Relaxed structures from a DFT study of an O vacancy in amorphous InGaZnO4 (cooled at 3 K/ps)

They can include metastable forms and reference structures, such as a clean host or a free molecule. Learned potentials proposed many of the starting structures, and made any amorphous part.

A periodic cell (Ga24In24O95Zn24, charge +2), relaxed in HSE06:
167
Lattice="12.854 0 0 0 12.854 0 0 0 12.854" pbc="T T T"
O 0.745 0.193 0.165
O 10.616 0.464 0.315
In 11.984 11.652 0.439
O 5.256 2.775 0.619
In 6.424 11.781 0.624
O 12.593 2.709 0.675
Ga 11.893 4.365 0.915
Zn 1.679 6.113 0.858
O 7.198 7.098 1.032
O 10.198 7.308 1.139
Ga 11.572 8.642 1.089
In 3.871 1.111 1.154
Ga 1.996 8.854 1.237
O 0.435 9.875 1.188
O 10.643 10.268 1.158
O 8.027 10.659 1.209
O 2.482 2.672 1.307
In 5.404 6.112 1.302
Zn 9.884 1.882 1.493
O 7.959 2.664 1.577
O 12.841 5.713 1.618
Zn 8.619 4.544 1.748
O 3.394 5.301 1.679
O 5.605 0.289 1.955
In 0.775 1.544 1.984
O 10.466 3.775 1.95
O 2.971 10.228 1.972
In 7.134 8.848 2.055
O 4.77 7.83 2.373
O 1.871 7.551 2.518
O 12.544 12.483 2.471
In 6.095 2.706 2.638
O 5.865 10.388 2.647
O 2.395 0.241 2.736
Zn 9.251 10.773 2.735
In 1.319 11.227 2.775
O 5.992 4.849 2.855
Zn 2.831 3.827 2.994
Ga 4.325 9.521 2.977
O 11.839 8.313 3.091
O 10.283 1.154 3.331
O 8.572 5.634 3.333
Zn 3.416 6.607 3.313
In 10.074 7.036 3.281
O 8.78 8.874 3.305
O 4.139 2.409 3.438
In 0.306 6.495 3.574
Zn 6.212 12.146 3.615
O 0.081 2.554 3.715
Ga 11.409 12.672 3.889
In 11.115 3.595 3.991
O 8.068 12.091 3.995
Ga 3.474 0.875 4.148
O 11.402 5.608 4.146
Ga 6.939 5.788 4.142
O 1.843 5.018 4.18
O 10.607 10.991 4.216
O 6.822 1.966 4.429
O 0.569 10.348 4.516
O 4.491 12.26 4.537
In 8.719 1.317 4.69
O 6.681 7.571 4.681
Ga 11.586 9.38 4.67
O 3.728 9.471 4.711
O 3.876 6.45 5.187
Zn 8.362 8.426 5.168
Zn 1.897 9.039 5.204
O 12.359 0.2 5.432
Zn 0.695 1.97 5.414
O 9.747 3.056 5.408
O 1.054 7.381 5.399
O 10.316 7.939 5.37
Zn 8.999 11.347 5.534
O 2.493 1.27 5.638
O 6.761 4.91 5.726
Ga 2.202 5.942 5.783
In 4.94 8.059 5.913
Zn 6.421 3.005 5.979
Ga 4.038 11.271 5.994
O 9.378 0.181 6.339
O 11.794 9.857 6.521
In 0.335 11.411 6.497
O 8.662 9.763 6.616
O 5.235 10.073 6.723
O 2.312 10.667 6.671
Zn 11.217 0.836 6.939
Zn 10.612 6.725 6.894
Ga 3.552 1.569 7.137
O 0.113 2.586 7.132
O 4.935 2.713 7.125
O 11.365 5.025 7.251
Ga 6.966 5.827 7.273
O 4.195 12.662 7.294
In 9.583 3.826 7.435
O 1.611 5.382 7.431
O 6.395 7.641 7.49
O 7.654 2.653 7.621
Ga 10.341 9.543 7.636
O 8.753 5.849 7.651
O 3.6 7.926 7.671
Ga 0.09 4.339 7.76
In 6.933 9.864 7.802
Zn 8.393 0.827 7.947
O 10.336 1.992 8.108
O 12.631 12.604 8.138
O 7.067 12.037 8.247
In 3.066 9.766 8.418
O 2.633 2.258 8.542
O 5.856 5.115 8.565
O 10.361 7.961 8.555
O 10.173 11.019 8.663
Ga 5.332 12.394 8.728
Zn 1.648 6.96 8.821
In 6.001 2.989 8.932
In 0.65 1.596 8.966
In 4.952 6.982 9.045
Zn 8.733 6.941 9.348
Zn 2.715 4.107 9.377
O 1.49 8.897 9.362
O 4.376 10.961 9.511
O 0.588 3.799 9.55
O 5.157 1.086 9.677
O 9.777 3.951 9.695
O 3.188 6.01 9.714
O 7.463 9.76 9.731
Zn 8.533 11.416 9.731
O 8.938 0.602 9.913
Ga 10.062 2.145 9.945
In 11.516 11.955 9.879
O 0.083 6.53 9.976
O 1.901 0.425 10.21
O 6.92 7.019 10.269
O 11.771 1.235 10.357
Ga 3.513 1.336 10.513
Zn 11.324 7.441 10.478
O 4.715 8.417 10.722
O 6.74 3.509 10.782
O 3.572 3.116 10.862
Ga 0.289 5.01 10.962
O 9.702 6.534 11.008
Zn 6.48 5.338 11.096
Ga 6.713 8.764 11.096
Ga 4.258 10.196 11.222
In 0.871 9.215 11.3
O 12.843 11.218 11.291
O 9.821 11.507 11.344
Ga 9.779 4.632 11.368
Zn 3.36 6.779 11.496
Ga 1.836 12.265 11.741
O 9.413 2.387 11.838
O 2.546 10.527 11.759
Ga 9.218 0.385 11.855
O 11.58 4.667 11.955
O 1.784 5.083 12.05
O 11.967 8.463 12.069
O 8.266 8.638 12.099
O 3.58 0.27 12.152
Zn 12.132 1.529 12.191
O 4.857 5.649 12.21
O 5.799 10.289 12.174
O 7.465 0.38 12.422
In 7.184 2.458 12.454
O 2.143 7.881 12.552
Zn 9.26 10.162 12.6
In 3.513 3.941 12.728
O 8.489 5.068 12.682
Ga 8.822 6.99 12.752

A periodic cell (Ga24In24O95Zn24, charge +2), relaxed in r2SCAN:
167
Lattice="12.854 0 0 0 12.854 0 0 0 12.854" pbc="T T T"
O 0.288 7.877 0.079
In 6.086 11.824 0.343
O 10.511 0.366 0.505
O 12.554 2.43 0.536
O 5.227 2.779 0.533
O 1.692 12.806 0.746
Zn 1.427 6.162 0.843
O 8.254 11.5 0.793
In 11.891 11.595 0.773
Ga 11.941 4.141 0.877
O 10.632 9.988 0.879
Ga 1.829 8.882 0.976
O 7.417 6.691 1.133
O 10.282 7.202 1.064
Ga 11.705 8.483 1.134
In 3.635 0.933 1.204
In 5.489 5.918 1.21
O 0.431 10.109 1.333
O 7.968 2.614 1.395
O 2.5 2.708 1.426
Zn 9.835 1.856 1.57
Zn 8.615 4.557 1.639
O 3.466 5.277 1.664
O 3.006 10.213 1.696
In 7.068 8.635 1.806
O 5.516 0.343 1.946
O 0.134 5.219 1.862
O 10.485 3.704 1.952
In 0.792 1.632 2.109
O 4.986 7.865 2.073
O 5.95 10.433 2.24
O 1.87 7.517 2.263
In 6.041 2.591 2.501
Zn 9.014 10.919 2.525
O 12.561 12.617 2.531
Ga 4.378 9.538 2.66
In 1.512 11.38 2.662
O 6.132 4.728 2.788
Zn 3.458 6.758 3.033
O 8.692 9.013 3.034
O 2.412 0.379 3.083
Zn 2.923 3.934 3.127
O 11.893 8.239 3.055
In 10.074 6.994 3.21
O 10.279 1.217 3.395
O 8.703 5.448 3.41
Zn 6.132 12.09 3.466
O 4.211 2.555 3.666
In 0.387 6.377 3.651
O 0.025 2.536 3.853
O 7.991 12.1 3.859
Ga 11.402 12.714 3.942
In 11.086 3.633 4.034
O 10.561 11.016 4.009
Ga 6.996 5.714 4.09
Ga 3.576 1.003 4.349
O 1.847 4.96 4.345
O 11.394 5.646 4.308
O 6.833 2.093 4.359
O 3.798 9.478 4.416
O 0.594 10.453 4.414
O 6.769 7.541 4.506
Ga 11.65 9.469 4.489
In 8.632 1.31 4.618
O 4.074 6.375 4.747
O 4.625 12.371 4.678
Zn 8.342 8.546 4.949
Zn 1.982 9.165 5.14
O 10.229 7.987 5.193
O 1.202 7.473 5.262
Zn 8.946 11.331 5.363
Zn 0.696 1.962 5.532
O 12.212 0.236 5.587
O 9.961 2.852 5.641
In 4.963 8.041 5.619
O 6.709 4.952 5.736
O 2.446 1.209 5.796
Ga 2.452 6.108 5.774
Zn 6.234 3.074 5.86
Ga 4.1 11.278 6.051
O 9.248 0.156 6.232
O 11.759 9.897 6.349
O 5.391 10.038 6.443
In 0.345 11.431 6.409
O 8.583 9.809 6.509
Zn 10.597 6.65 6.586
O 2.373 10.675 6.592
Zn 10.934 1.33 6.711
O 3.396 7.369 7.045
O 4.829 2.752 7.093
Ga 3.526 1.518 7.263
O 12.705 2.455 7.263
O 11.263 5.007 7.296
O 1.466 5.398 7.282
Ga 6.909 5.855 7.294
O 6.277 7.636 7.424
Ga 10.289 9.635 7.437
O 7.532 2.69 7.506
O 4.168 12.601 7.458
In 9.466 3.816 7.584
Zn 8.152 0.801 7.73
Ga 0.038 4.315 7.732
O 8.677 5.817 7.724
In 6.855 9.734 7.783
O 10.274 7.975 8.226
O 9.843 1.685 8.312
O 7.129 12.069 8.424
O 2.485 2.339 8.474
Zn 1.661 6.996 8.455
O 10.23 11.121 8.514
O 0.539 12.02 8.483
O 5.799 5.217 8.659
In 4.584 7.015 8.706
In 2.364 10.803 8.798
In 5.918 3.029 8.867
Ga 5.339 12.324 8.907
In 0.691 1.526 9.096
O 1.912 8.805 9.129
Zn 8.752 7.061 9.302
Zn 2.675 4.058 9.399
O 4.385 10.86 9.506
O 5.152 1.136 9.627
O 0.564 3.928 9.552
O 3.036 5.956 9.638
Zn 8.575 11.268 9.586
O 10.039 3.947 9.747
O 7.618 9.545 9.662
Zn 11.326 7.832 9.9
O 0.181 6.817 10.021
In 11.677 11.532 9.982
Ga 10.15 2.133 10.05
O 11.771 1.191 10.193
O 4.862 8.236 10.402
O 2.033 0.613 10.503
O 11.981 9.541 10.516
O 6.831 3.537 10.628
O 7.308 6.975 10.606
Ga 3.748 1.289 10.82
Zn 6.359 5.36 10.807
O 3.573 3.102 10.911
Ga 0.389 5.204 10.903
O 9.962 6.837 10.934
In 0.959 8.697 11.003
Ga 6.657 8.7 11.061
O 2.253 10.65 11.088
O 9.653 11.599 11.145
Ga 10.088 4.985 11.228
Ga 3.996 9.787 11.164
Zn 3.41 6.69 11.438
O 9.225 1.804 11.571
O 12.689 12.136 11.769
Ga 1.772 12.255 11.875
O 7.108 0.334 11.986
O 11.778 4.735 11.97
O 1.863 5.299 12.044
Zn 11.955 1.201 12.115
O 4.887 5.586 12.107
O 5.6 10.078 12.07
O 4.084 0.061 12.2
O 2.824 8.415 12.216
Ga 8.934 0.031 12.329
In 7.098 2.407 12.287
O 7.982 8.72 12.514
Zn 9.217 10.157 12.452
O 8.822 5.027 12.553
Ga 8.828 6.96 12.67
In 3.478 3.944 12.791

A periodic cell (Ga24In24O95Zn24, charge +2), relaxed in HSE06:
167
Lattice="12.854 0 0 0 12.854 0 0 0 12.854" pbc="T T T"
O 0.248 7.909 0.122
In 6.204 11.674 0.435
O 10.515 0.361 0.464
O 12.592 2.433 0.511
O 5.181 2.683 0.518
In 11.933 11.611 0.744
Zn 1.334 6.219 0.802
O 8.307 11.459 0.787
O 1.656 12.803 0.751
Ga 11.955 4.123 0.868
O 10.648 10.031 0.918
Ga 1.804 8.881 1.004
In 3.67 0.942 1.148
O 7.349 6.888 1.148
In 5.483 5.99 1.192
O 10.29 7.243 1.176
Ga 11.698 8.524 1.211
O 7.942 2.583 1.324
O 2.525 2.705 1.429
O 0.412 10.107 1.41
Zn 9.812 1.83 1.528
Zn 8.625 4.503 1.614
O 3.524 5.257 1.683
O 2.989 10.22 1.691
O 5.502 0.242 1.893
O 10.487 3.668 1.909
O 0.157 5.184 1.856
In 0.827 1.642 2.077
O 4.894 7.847 2.151
O 1.842 7.494 2.272
In 6.992 8.503 2.34
O 5.952 10.369 2.349
In 6.059 2.594 2.46
Zn 9.067 10.903 2.509
O 12.574 12.65 2.508
In 1.539 11.443 2.618
O 6.194 4.729 2.687
Ga 4.322 9.542 2.677
O 2.46 0.402 3.051
Zn 2.973 3.917 3.122
Zn 3.427 6.722 3.062
O 11.874 8.28 3.142
O 8.755 9.073 3.193
O 8.714 5.447 3.341
In 10.133 6.954 3.336
O 10.275 1.271 3.384
Zn 6.136 12.084 3.49
O 4.273 2.545 3.653
In 0.437 6.308 3.669
O 0.017 2.473 3.837
O 8.008 12.123 3.843
Ga 11.449 12.816 3.925
In 11.084 3.565 3.993
Ga 7.026 5.666 4.039
O 10.621 11.112 3.966
O 11.464 5.551 4.237
Ga 3.603 1.008 4.332
O 6.889 2.14 4.305
O 1.897 4.926 4.367
O 6.745 7.544 4.372
O 3.784 9.458 4.432
Ga 11.802 9.664 4.364
O 0.67 10.531 4.41
In 8.642 1.298 4.621
O 4.63 12.373 4.694
O 4.088 6.36 4.782
Zn 8.331 8.481 5.069
O 1.259 7.449 5.24
Zn 1.986 9.171 5.173
O 10.037 7.7 5.325
Zn 8.993 11.331 5.318
Zn 0.718 1.964 5.529
O 12.231 0.238 5.601
O 9.979 2.843 5.64
In 4.928 8.038 5.634
O 6.749 4.959 5.687
O 2.48 1.249 5.773
Zn 6.246 3.078 5.821
Ga 2.482 6.094 5.801
Ga 4.093 11.308 6.084
O 9.261 0.153 6.221
O 11.73 9.875 6.241
O 5.372 10.041 6.432
In 0.321 11.421 6.443
O 8.594 9.843 6.506
O 2.368 10.703 6.61
Zn 10.941 1.336 6.712
Zn 10.462 6.566 6.766
O 4.862 2.734 7.06
O 3.434 7.364 7.096
Ga 3.532 1.544 7.254
O 12.742 2.474 7.263
O 1.483 5.407 7.299
Ga 6.921 5.836 7.264
O 6.31 7.63 7.323
O 11.251 4.95 7.369
Ga 10.303 9.602 7.399
O 7.547 2.683 7.487
O 4.184 12.636 7.458
In 9.465 3.774 7.61
Zn 8.165 0.792 7.72
Ga 0.053 4.335 7.73
O 8.671 5.763 7.748
In 6.847 9.762 7.738
O 9.852 1.688 8.322
O 10.262 7.993 8.277
O 7.123 12.101 8.43
O 2.521 2.373 8.488
Zn 1.719 7.028 8.468
O 10.283 11.072 8.499
O 0.497 11.923 8.485
O 5.773 5.172 8.558
In 4.679 7.011 8.733
In 5.943 3.029 8.827
In 2.341 10.812 8.819
Ga 5.339 12.359 8.922
In 0.669 1.66 9.125
O 1.83 8.846 9.123
Zn 8.732 7.071 9.315
Zn 2.69 4.121 9.389
O 4.357 10.913 9.504
Zn 8.607 11.233 9.549
O 5.128 1.179 9.629
O 0.569 3.951 9.555
O 3.082 6.002 9.639
O 7.561 9.582 9.598
O 9.948 3.935 9.809
Zn 11.315 7.828 9.957
In 11.707 11.481 9.987
Ga 10.124 2.13 10.073
O 0.185 6.826 10.055
O 11.769 1.265 10.204
O 7.095 6.98 10.31
O 1.954 0.616 10.404
O 4.812 8.284 10.4
O 6.758 3.502 10.645
O 11.968 9.524 10.605
Ga 3.641 1.36 10.714
Zn 6.379 5.333 10.838
O 3.481 3.148 10.937
Ga 0.372 5.214 10.918
O 9.922 6.83 10.925
In 0.959 8.704 11.02
Ga 6.662 8.694 11.011
O 2.263 10.656 11.103
O 9.67 11.584 11.115
Ga 4.002 9.835 11.159
Ga 10.04 5.013 11.257
Zn 3.42 6.72 11.442
O 9.129 1.744 11.53
O 12.72 12.14 11.746
Ga 1.867 12.309 11.86
O 7.072 0.229 12.015
O 11.746 4.747 11.975
O 3.851 0.12 12.098
Zn 11.998 1.182 12.107
O 1.851 5.322 12.05
O 4.891 5.591 12.119
O 5.605 10.077 12.069
In 7.016 2.288 12.244
O 2.777 8.415 12.24
O 8.115 8.666 12.235
Ga 8.932 12.844 12.295
Zn 9.27 10.116 12.431
O 8.771 5.14 12.591
In 3.466 3.965 12.813
Ga 8.861 7.045 12.801

A periodic cell (Ga24In24O95Zn24, charge +2), relaxed in r2SCAN:
167
Lattice="12.854 0 0 0 12.854 0 0 0 12.854" pbc="T T T"
In 3.446 3.964 0.02
O 0.255 7.905 0.173
O 10.522 0.374 0.527
O 12.65 2.467 0.546
O 5.168 2.672 0.543
In 6.177 11.691 0.481
O 8.303 11.465 0.845
In 11.903 11.602 0.819
O 1.684 12.843 0.803
Ga 11.958 4.141 0.917
Zn 1.375 6.218 0.876
O 10.63 10 0.96
Ga 1.803 8.899 1.053
In 3.668 0.927 1.186
In 5.475 5.982 1.235
O 7.374 6.831 1.233
O 10.289 7.203 1.212
Ga 11.688 8.497 1.249
O 7.952 2.585 1.334
O 0.414 10.122 1.469
Zn 9.791 1.824 1.598
O 2.579 2.727 1.578
Zn 8.627 4.503 1.646
O 3.487 5.294 1.735
O 3.001 10.256 1.717
O 10.488 3.666 1.944
O 0.17 5.189 1.918
O 5.514 0.292 1.987
In 0.834 1.675 2.155
O 4.895 7.873 2.177
O 1.837 7.526 2.339
In 7 8.524 2.336
O 5.955 10.408 2.4
In 6.08 2.545 2.455
Zn 9.051 10.921 2.573
O 12.575 12.678 2.567
O 6.15 4.699 2.737
Ga 4.325 9.571 2.722
In 1.543 11.461 2.686
O 2.49 0.431 3.115
Zn 3.428 6.77 3.107
Zn 2.971 3.961 3.208
O 11.87 8.27 3.185
O 8.763 9.068 3.23
O 8.718 5.391 3.405
In 10.103 6.957 3.382
O 10.235 1.299 3.459
Zn 6.145 12.11 3.572
In 0.416 6.322 3.731
O 0.01 2.494 3.904
O 4.313 2.647 3.921
O 8.009 12.137 3.906
In 11.055 3.571 4.048
O 10.613 11.115 3.993
Ga 11.418 12.836 3.974
Ga 7.019 5.652 4.064
O 6.869 2.16 4.314
O 11.439 5.563 4.316
Ga 3.594 1.03 4.43
O 6.745 7.536 4.396
Ga 11.793 9.664 4.406
O 1.862 4.909 4.459
O 3.774 9.488 4.48
O 0.668 10.529 4.454
In 8.61 1.36 4.771
O 4.072 6.349 4.811
O 4.641 12.399 4.777
Zn 8.309 8.485 5.114
Zn 1.976 9.166 5.235
O 1.243 7.456 5.309
O 10.027 7.717 5.377
Zn 8.977 11.332 5.375
Zn 5.726 3.183 5.478
O 12.226 0.248 5.64
Zn 0.704 1.982 5.589
O 9.996 2.838 5.725
O 6.627 4.915 5.686
In 4.936 8.028 5.672
O 2.429 1.18 5.858
Ga 2.466 6.095 5.866
Ga 4.08 11.274 6.117
O 9.278 0.132 6.294
O 11.725 9.881 6.286
O 5.382 10.028 6.471
In 0.325 11.434 6.487
O 8.586 9.836 6.552
O 2.357 10.664 6.654
Zn 10.964 1.31 6.785
Zn 10.462 6.544 6.781
O 4.858 2.627 7.047
O 3.428 7.357 7.136
Ga 3.504 1.477 7.335
O 12.742 2.468 7.324
Ga 6.896 5.781 7.263
O 11.247 4.956 7.442
O 1.476 5.411 7.372
O 6.315 7.602 7.363
Ga 10.297 9.592 7.443
O 7.622 2.627 7.587
O 4.117 12.556 7.561
In 9.462 3.749 7.679
Zn 8.191 0.762 7.816
Ga 0.048 4.327 7.804
O 8.649 5.752 7.754
In 6.846 9.746 7.806
O 10.248 7.974 8.316
O 9.915 1.616 8.397
O 2.522 2.366 8.549
Zn 1.705 7.032 8.527
O 10.273 11.065 8.549
O 0.505 11.986 8.532
O 7.126 12.058 8.484
O 5.744 5.135 8.566
In 5.973 2.996 8.782
In 4.681 6.991 8.779
In 2.368 10.842 8.875
Ga 5.346 12.326 8.993
In 0.68 1.588 9.162
O 1.841 8.853 9.167
Zn 8.707 7.066 9.325
Zn 2.684 4.102 9.459
O 0.565 3.932 9.623
O 4.391 10.868 9.592
Zn 8.61 11.214 9.613
O 5.136 1.166 9.656
O 3.072 5.984 9.694
O 7.587 9.543 9.672
O 9.973 3.911 9.855
Zn 11.296 7.831 9.997
In 11.697 11.51 10.046
Ga 10.153 2.102 10.134
O 0.173 6.829 10.098
O 11.792 1.215 10.29
O 2.006 0.547 10.439
O 7.091 6.957 10.357
O 4.806 8.251 10.471
O 6.735 3.492 10.642
O 11.948 9.53 10.648
Ga 3.675 1.326 10.781
Zn 6.366 5.309 10.86
O 3.424 3.103 11.018
Ga 0.367 5.213 10.968
O 9.896 6.832 10.966
In 0.949 8.707 11.067
Ga 6.651 8.67 11.076
Ga 3.997 9.805 11.242
O 2.256 10.634 11.167
O 9.671 11.577 11.181
Ga 10.035 5.006 11.291
Zn 3.418 6.715 11.489
O 9.133 1.741 11.583
O 12.734 12.127 11.829
Ga 1.86 12.281 11.923
O 7.067 0.223 12.046
O 11.737 4.768 12.03
O 1.846 5.326 12.107
O 3.918 0.062 12.156
Zn 12.034 1.184 12.191
In 7.03 2.299 12.245
O 4.885 5.569 12.156
O 5.604 10.044 12.151
O 2.791 8.405 12.306
O 8.076 8.655 12.344
Ga 8.93 12.844 12.359
Zn 9.249 10.104 12.48
O 8.748 5.111 12.616
Ga 8.855 7.018 12.835

A periodic cell (Ga24In24O95Zn24, charge +2), relaxed in HSE06:
167
Lattice="12.854 0 0 0 12.854 0 0 0 12.854" pbc="T T T"
In 3.448 3.97 0.045
O 0.235 7.924 0.183
O 10.514 0.367 0.518
In 6.202 11.666 0.494
O 12.645 2.453 0.564
O 5.167 2.66 0.551
Zn 1.3 6.25 0.849
O 8.307 11.46 0.843
In 11.917 11.609 0.807
O 1.669 12.832 0.795
Ga 11.957 4.121 0.925
O 10.644 10.021 0.96
Ga 1.797 8.901 1.063
In 3.665 0.925 1.165
In 5.486 5.986 1.248
O 7.352 6.879 1.216
O 10.278 7.229 1.229
O 7.947 2.572 1.319
Ga 11.677 8.514 1.264
O 0.414 10.13 1.473
Zn 9.788 1.811 1.604
O 2.578 2.711 1.575
Zn 8.627 4.484 1.649
O 2.988 10.241 1.747
O 3.535 5.261 1.763
O 0.158 5.185 1.915
O 5.495 0.264 1.959
O 10.491 3.651 1.955
In 0.841 1.664 2.151
O 4.894 7.863 2.186
O 1.831 7.507 2.325
In 6.085 2.545 2.448
In 6.99 8.512 2.384
O 5.951 10.388 2.399
Zn 9.039 10.933 2.584
O 12.574 12.675 2.562
O 6.202 4.694 2.715
Ga 4.323 9.557 2.726
In 1.539 11.467 2.675
O 2.488 0.423 3.104
Zn 3.426 6.76 3.102
Zn 2.996 3.945 3.216
O 11.859 8.283 3.191
O 8.741 9.094 3.245
O 8.728 5.412 3.388
In 10.134 6.936 3.391
O 10.237 1.286 3.465
Zn 6.135 12.102 3.561
In 0.44 6.292 3.731
O 0.006 2.464 3.904
O 4.335 2.622 3.905
O 7.998 12.145 3.914
In 11.071 3.556 4.047
O 10.62 11.132 4
Ga 11.437 12.844 3.979
Ga 7.038 5.647 4.061
O 6.892 2.161 4.294
O 11.466 5.54 4.293
Ga 3.598 1.016 4.414
O 6.743 7.523 4.401
Ga 11.799 9.684 4.39
O 1.877 4.899 4.461
O 3.787 9.447 4.479
O 0.67 10.538 4.455
In 8.618 1.356 4.761
O 4.07 6.349 4.818
O 4.624 12.376 4.762
Zn 8.317 8.479 5.111
Zn 1.983 9.173 5.217
O 1.26 7.451 5.284
O 10.002 7.665 5.371
Zn 8.987 11.343 5.372
Zn 5.749 3.171 5.474
Zn 0.714 1.972 5.597
O 12.235 0.234 5.654
O 10.003 2.84 5.716
O 6.643 4.912 5.678
In 4.931 8.018 5.678
O 2.461 1.222 5.849
Ga 2.473 6.099 5.862
Ga 4.087 11.29 6.139
O 9.271 0.146 6.29
O 11.712 9.867 6.269
O 8.59 9.838 6.547
O 5.37 10.023 6.481
In 0.311 11.406 6.496
O 2.362 10.682 6.656
Zn 10.966 1.316 6.781
Zn 10.435 6.54 6.811
O 4.88 2.645 7.054
O 3.446 7.347 7.147
Ga 3.52 1.507 7.331
O 12.769 2.487 7.333
Ga 6.891 5.774 7.256
O 11.241 4.946 7.448
O 1.473 5.426 7.363
O 6.317 7.598 7.351
Ga 10.296 9.583 7.44
O 4.154 12.595 7.535
O 7.635 2.639 7.613
In 9.466 3.745 7.685
Zn 8.198 0.77 7.818
Ga 0.051 4.349 7.789
O 8.638 5.736 7.76
In 6.85 9.747 7.782
O 10.245 7.973 8.317
O 9.926 1.631 8.396
Zn 1.731 7.028 8.533
O 0.479 11.862 8.538
O 7.12 12.073 8.493
O 2.554 2.385 8.568
O 5.743 5.135 8.559
O 10.278 11.042 8.556
In 5.988 3.003 8.788
In 4.703 6.998 8.784
In 2.342 10.81 8.873
Ga 5.34 12.345 8.986
In 0.682 1.714 9.214
O 1.843 8.839 9.186
Zn 8.701 7.04 9.336
Zn 2.714 4.127 9.476
O 0.579 3.963 9.616
O 7.556 9.55 9.645
O 4.356 10.901 9.575
Zn 8.606 11.201 9.608
O 5.118 1.182 9.654
O 3.1 6.001 9.702
O 9.944 3.92 9.871
Zn 11.299 7.815 9.998
In 11.711 11.456 10.039
Ga 10.148 2.116 10.135
O 0.18 6.826 10.118
O 11.807 1.3 10.302
O 7.059 6.956 10.335
O 1.962 0.569 10.413
O 4.8 8.273 10.463
Ga 3.634 1.351 10.745
O 6.697 3.484 10.666
O 11.957 9.503 10.662
Zn 6.354 5.308 10.88
Ga 0.372 5.218 10.983
O 9.896 6.821 10.957
O 3.382 3.114 11.051
In 0.954 8.701 11.074
Ga 6.649 8.675 11.058
Ga 3.997 9.831 11.221
O 2.254 10.643 11.167
O 9.668 11.568 11.173
Ga 10.037 5.01 11.306
Zn 3.427 6.728 11.503
O 9.111 1.719 11.558
O 12.716 12.129 11.809
Ga 1.857 12.301 11.903
O 11.741 4.755 12.036
O 3.853 0.101 12.127
O 7.061 0.209 12.064
O 1.847 5.335 12.12
O 5.602 10.065 12.131
Zn 12.018 1.181 12.194
In 7.013 2.272 12.244
O 4.882 5.576 12.182
O 2.769 8.413 12.309
O 8.1 8.649 12.284
Ga 8.93 12.835 12.343
Zn 9.256 10.102 12.489
O 8.761 5.134 12.635
Ga 8.851 7.032 12.852
